Relaxed crystal structures

Ca3IrO5 (P4/mmm), relaxed in r2SCAN:
{"group": "P4/mmm", "cell": {"a": 4.514, "c": 6.045}, "sites": [["Ca", "1a", 0, 0, 0], ["Ca", "2e", 0, 0.5, 0.5], ["Ir", "1c", 0.5, 0.5, 0], ["O", "1b", 0, 0, 0.5], ["O", "2f", 0, 0.5, 0], ["O", "2h", 0.5, 0.5, 0.3078]]}

Ca3IrO5 (Pnma), relaxed in r2SCAN:
{"group": "Pnma", "cell": {"a": 5.858, "b": 3.241, "c": 25.266}, "sites": [["Ir", "4c", 0.7379, 0.25, 0.1579], ["O", "4c", 0.946, 0.75, 0.1419], ["O", "4c", 0.5327, 0.75, 0.1751], ["O", "4c", 0.6131, 0.25, 0.0831], ["O", "4c", 0.8638, 0.25, 0.232], ["O", "4c", 0.1372, 0.25, 0.0444], ["Ca", "4c", 0.8528, 0.75, 0.0458], ["Ca", "4c", 0.3266, 0.75, 0.0912], ["Ca", "4c", 0.1454, 0.75, 0.227]]}

Ca3IrO5 (C2/c), relaxed in r2SCAN:
{"group": "I2/a", "cell": {"a": 27.324, "b": 9.38, "c": 6.518, "beta": 124.58}, "sites": [["Ir", "4a", 0, 0, 0], ["Ir", "8f", 0.2045, -0.001, -0.005], ["Ca", "8f", 0.0984, -0.0003, -0.0142], ["Ca", "4e", 0.25, 0.3219, 0], ["Ca", "8f", 0.3955, 0.3535, -0.0115], ["Ca", "8f", 0.5275, 0.3216, -0.0536], ["Ca", "8f", 0.6797, 0.3215, 0.0349], ["O", "8f", 0.0515, 0.1747, 0.0599], ["O", "8f", 0.0726, -0.1215, 0.2205], ["O", "8f", 0.0007, -0.065, -0.2955], ["O", "8f", 0.1589, 0.1696, -0.0235], ["O", "8f", 0.1913, -0.0824, 0.2377], ["O", "8f", 0.1273, -0.0892, -0.2688], ["O", "4e", 0.25, -0.1765, 0], ["O", "8f", 0.2857, 0.0829, 0.2734]]}

Ca3IrO5 (Amm2), relaxed in r2SCAN:
{"group": "Amm2", "cell": {"a": 3.266, "b": 98.247, "c": 5.751}, "sites": [["Ir", "4d", 0, 0.0842, 0], ["Ir", "4d", 0, 0.1312, 0.5222], ["Ir", "4d", 0, 0.1788, 0.0219], ["Ir", "4d", 0, 0.2263, 0.5219], ["O", "4e", 0.5, 0.0783, 0.2068], ["O", "4e", 0.5, 0.0899, 0.8136], ["O", "4d", 0, 0.0668, 0.8069], ["O", "4d", 0, 0.1022, 0.1628], ["Ca", "4e", 0.5, 0.0611, 0.546], ["Ca", "4e", 0.5, 0.1005, 0.4441], ["O", "4e", 0.5, 0.1358, 0.7291], ["O", "4e", 0.5, 0.1268, 0.3154], ["O", "4d", 0, 0.1502, 0.3891], ["O", "4d", 0, 0.1125, 0.6552], ["Ca", "4e", 0.5, 0.1488, 0.1049], ["Ca", "4e", 0.5, 0.1137, 0.9428], ["O", "4e", 0.5, 0.1743, 0.2292], ["O", "4e", 0.5, 0.1833, 0.8147], ["O", "4d", 0, 0.1599, 0.8891], ["O", "4d", 0, 0.1977, 0.1547], ["Ca", "4e", 0.5, 0.1612, 0.605], ["Ca", "4e", 0.5, 0.1963, 0.4388], ["O", "4e", 0.5, 0.2308, 0.7292], ["O", "4e", 0.5, 0.2218, 0.3147], ["O", "4d", 0, 0.2452, 0.3891], ["O", "4d", 0, 0.2073, 0.6546], ["Ca", "4e", 0.5, 0.2438, 0.105], ["Ca", "4e", 0.5, 0.2087, 0.9388], ["Ca", "4e", 0.5, 0.0566, 0.0414], ["O", "4d", 0, 0.0465, 0.2772], ["O", "4e", 0.5, 0.0413, 0.7562], ["Ca", "4d", 0, 0.0286, 0.9109], ["Ca", "4e", 0.5, 0.0296, 0.4212], ["O", "4d", 0, 0.0148, 0.5829], ["O", "4e", 0.5, 0.0148, 0.09], ["Ca", "2a", 0, 0, 0.2542], ["Ca", "2b", 0.5, 0, 0.7507]]}

Ca3IrO5 (Pnma), relaxed in r2SCAN:
{"group": "Pnma", "cell": {"a": 6.833, "b": 3.265, "c": 22.812}, "sites": [["Ir", "4c", 0.6168, 0.25, 0.1496], ["O", "4c", 0.7961, 0.75, 0.1526], ["O", "4c", 0.4367, 0.75, 0.1498], ["O", "4c", 0.6241, 0.25, 0.0586], ["O", "4c", 0.6088, 0.25, 0.239], ["O", "4c", 0.1324, 0.25, 0.0442], ["Ca", "4c", 0.8948, 0.75, 0.0567], ["Ca", "4c", 0.3625, 0.75, 0.053], ["Ca", "4c", 0.8575, 0.75, 0.252]]}

Ca3IrO5 (Pmma), relaxed in r2SCAN:
{"group": "Pmma", "cell": {"a": 6.799, "b": 3.266, "c": 45.934}, "sites": [["Ir", "2e", 0.25, 0, 0.0495], ["Ir", "2e", 0.75, 0, 0.1484], ["Ir", "2e", 0.25, 0, 0.2473], ["Ir", "2e", 0.75, 0, 0.3466], ["Ca", "2b", 0, 0.5, 0], ["Ca", "4j", 0, 0.5, 0.0989], ["Ca", "4j", 0, 0.5, 0.1978], ["Ca", "4j", 0.0002, 0.5, 0.2968], ["Ca", "4j", 0.0153, 0.5, 0.3938], ["Ca", "2e", 0.25, 0, 0.4479], ["Ca", "2e", 0.75, 0, 0.4471], ["Ca", "2d", 0, 0.5, 0.5], ["O", "4j", 0.0685, 0.5, 0.0495], ["O", "4j", 0.5685, 0.5, 0.1484], ["O", "4j", 0.0684, 0.5, 0.2473], ["O", "4j", 0.5701, 0.5, 0.3459], ["O", "2e", 0.25, 0, 0.005], ["O", "2e", 0.25, 0, 0.0939], ["O", "2e", 0.75, 0, 0.1039], ["O", "2e", 0.75, 0, 0.1928], ["O", "2e", 0.25, 0, 0.2028], ["O", "2e", 0.25, 0, 0.2917], ["O", "2e", 0.75, 0, 0.3022], ["O", "2e", 0.75, 0, 0.3919], ["O", "2e", 0.25, 0, 0.3983], ["O", "4j", -0.0035, 0.5, 0.4472], ["O", "2e", 0.25, 0, 0.5005]]}

Ca3IrO5 (C2/c), relaxed in r2SCAN:
{"group": "C2/c", "cell": {"a": 5.864, "b": 15.395, "c": 5.661, "beta": 108.43}, "sites": [["Ir", "4e", 0, 0.0495, 0.25], ["Ca", "4e", 0, 0.8488, 0.25], ["Ca", "4e", 0, 0.6211, 0.25], ["Ca", "4e", 0, 0.2625, 0.25], ["O", "8f", 0.1891, 0.0389, -0.0037], ["O", "8f", 0.7839, 0.1448, 0.0354], ["O", "4c", 0.25, 0.25, 0]]}

Ca3IrO5 (P-1), relaxed in r2SCAN:
{"group": "P-1", "cell": {"a": 5.66, "b": 6.359, "c": 7.54, "alpha": 103.73, "beta": 94.01, "gamma": 114.58}, "sites": [["Ca", "2i", 0.2064, 0.4213, 0.3678], ["Ca", "2i", 0.2243, 0.4352, 0.8699], ["Ca", "2i", 0.4572, 0.988, 0.269], ["Ir", "1a", 0, 0, 0], ["Ir", "1b", 0, 0, 0.5], ["O", "2i", 0.0664, 0.7107, 0.4045], ["O", "2i", 0.133, 0.0125, 0.758], ["O", "2i", 0.1386, 0.7567, 0.9961], ["O", "2i", 0.3592, 0.2799, 0.1138], ["O", "2i", 0.3934, 0.23, 0.5282]]}

Ca3HfO5 (P-1), no spin, relaxed in r2SCAN:
{"group": "P-1", "cell": {"a": 5.748, "b": 6.481, "c": 8.085, "alpha": 106.36, "beta": 91.11, "gamma": 115.84}, "sites": [["Ca", "2i", 0.223, 0.441, 0.3808], ["Ca", "2i", 0.2256, 0.4651, 0.8837], ["Ca", "2i", 0.4655, 0.9478, 0.2768], ["Hf", "1a", 0, 0, 0], ["Hf", "1b", 0, 0, 0.5], ["O", "2i", 0.0341, 0.6858, 0.3882], ["O", "2i", 0.106, -0.0102, 0.7477], ["O", "2i", 0.178, 0.7917, 1.0342], ["O", "2i", 0.3327, 0.3367, 0.1123], ["O", "2i", 0.3953, 0.2111, 0.4975]]}

Ca3HfO5 (Pmma), no spin, relaxed in r2SCAN:
{"group": "Pmma", "cell": {"a": 6.84, "b": 3.293, "c": 47.321}, "sites": [["Ca", "2a", 0, 0, 0], ["Ca", "2c", 0, 0, 0.5], ["Ca", "2f", 0.25, 0.5, 0.0501], ["Ca", "2f", 0.25, 0.5, 0.9486], ["Ca", "4i", 0, 0, 0.3003], ["Ca", "4i", 0, 0, 0.4001], ["Ca", "4i", 0.0004, 0, 0.7996], ["Ca", "4i", 0.0191, 0, 0.1027], ["Hf", "2f", 0.25, 0.5, 0.2503], ["Hf", "2f", 0.25, 0.5, 0.4501], ["Hf", "2f", 0.25, 0.5, 0.6498], ["Hf", "2f", 0.25, 0.5, 0.8499], ["O", "2f", 0.25, 0.5, 0.0981], ["O", "2f", 0.25, 0.5, 0.2065], ["O", "2f", 0.25, 0.5, 0.2941], ["O", "2f", 0.25, 0.5, 0.4063], ["O", "2f", 0.25, 0.5, 0.4938], ["O", "2f", 0.25, 0.5, 0.606], ["O", "2f", 0.25, 0.5, 0.6936], ["O", "2f", 0.25, 0.5, 0.8061], ["O", "2f", 0.25, 0.5, 0.8945], ["O", "2f", 0.25, 0.5, 0.9995], ["O", "4i", 0.0034, 0, 0.9489], ["O", "4i", 0.0545, 0, 0.2503], ["O", "4i", 0.0545, 0, 0.4501], ["O", "4i", 0.0545, 0, 0.6498], ["O", "4i", 0.0558, 0, 0.8491]]}

Ca3IrO5 (P-1), relaxed in r2SCAN+rVV10:
{"group": "P-1", "cell": {"a": 5.642, "b": 6.348, "c": 7.498, "alpha": 103.64, "beta": 94.39, "gamma": 114.56}, "sites": [["Ca", "2i", 0.2048, 0.4205, 0.3662], ["Ca", "2i", 0.2247, 0.4349, 0.8693], ["Ca", "2i", 0.458, 0.9898, 0.2693], ["Ir", "1a", 0, 0, 0], ["Ir", "1b", 0, 0, 0.5], ["O", "2i", 0.07, 0.7127, 0.4064], ["O", "2i", 0.1349, 0.0143, 0.7593], ["O", "2i", 0.136, 0.7543, 0.9938], ["O", "2i", 0.3618, 0.2782, 0.115], ["O", "2i", 0.3933, 0.2318, 0.5302]]}

Ca3IrO5 (C2/m), relaxed in r2SCAN:
{"group": "C2/m", "cell": {"a": 9.424, "b": 9.245, "c": 11.909, "beta": 100.21}, "sites": [["Ca", "2a", 0, 0, 0], ["Ca", "2b", 0, 0.5, 0], ["Ca", "4e", 0.25, 0.25, 0], ["Ca", "8j", 0.0468, 0.2406, 0.2072], ["Ca", "8j", 0.1522, 0.2482, 0.5988], ["Ir", "4i", 0.2124, 0, 0.7997], ["Ir", "4i", 0.4065, 0, 0.6013], ["O", "4g", 0, 0.2521, 0], ["O", "4i", -0.0016, 0, 0.194], ["O", "4i", 0.2003, 0, 0.6254], ["O", "4i", 0.2465, 0, 0.9798], ["O", "4i", 0.3876, 0, 0.4267], ["O", "4i", 0.4246, 0, 0.7843], ["O", "8j", 0.0967, 0.2779, 0.4013], ["O", "8j", 0.2076, 0.2204, 0.7985]]}

Ca3IrO5 (Pnnm), relaxed in r2SCAN+rVV10:
{"group": "Pnnm", "cell": {"a": 11.428, "b": 12.245, "c": 3.216}, "sites": [["Ca", "4g", 0.0486, 0.2609, 0], ["Ca", "4g", 0.2205, 0.607, 0], ["Ca", "4g", 0.2898, 0.3676, 0], ["Ir", "2a", 0, 0, 0], ["Ir", "2d", 0, 0.5, 0.5], ["O", "4g", 0.0963, 0.4528, 0], ["O", "4g", 0.1763, 0.0064, 0], ["O", "4g", 0.3019, 0.7696, 0], ["O", "4g", 0.4227, 0.1523, 0], ["O", "4g", 0.4948, 0.3954, 0]]}
